Relaxed crystal structures

VCl2 (P-3m1), relaxed in HSE06+D3:
{"group": "P-3m1", "cell": {"a": 3.543, "c": 5.687}, "sites": [["V", "1a", 0, 0, 0], ["Cl", "2d", "1/3", "2/3", 0.243]]}

PdS2 (P-3m1), relaxed in HSE06+D3:
{"group": "P-3m1", "cell": {"a": 3.525, "c": 4.513}, "sites": [["Pd", "1a", 0, 0, 0], ["S", "2d", "1/3", "2/3", 0.2672]]}

TiCl2 (P-3m1), relaxed in HSE06+D3:
{"group": "P-3m1", "cell": {"a": 3.615, "c": 5.705}, "sites": [["Ti", "1a", 0, 0, 0], ["Cl", "2d", "1/3", "2/3", 0.2468]]}

TiCl2 (P31m), no spin, relaxed in HSE06+D3:
{"group": "P31m", "cell": {"a": 5.806, "c": 5.961}, "sites": [["Ti", "3c", 0.2681, 0, 0], ["Cl", "1a", 0, 0, 0.2941], ["Cl", "2b", "1/3", "2/3", 0.2272], ["Cl", "3c", 0.6529, 0, 0.7475]]}

ZnF2 (P-3m1), relaxed in HSE06+D3:
{"group": "P-3m1", "cell": {"a": 3.133, "c": 4.32}, "sites": [["Zn", "1a", 0, 0, 0], ["F", "2d", "1/3", "2/3", 0.2207]]}

Tl2O (P-3m1), relaxed in HSE06+D3:
{"group": "P-3m1", "cell": {"a": 3.483, "c": 6.281}, "sites": [["O", "1a", 0, 0, 0], ["Tl", "2d", "1/3", "2/3", 0.2397]]}

K2O (P-3m1), relaxed in HSE06+D3:
{"group": "P-3m1", "cell": {"a": 4.032, "c": 4.591}, "sites": [["O", "1a", 0, 0, 0], ["K", "2d", "1/3", "2/3", 0.2431]]}
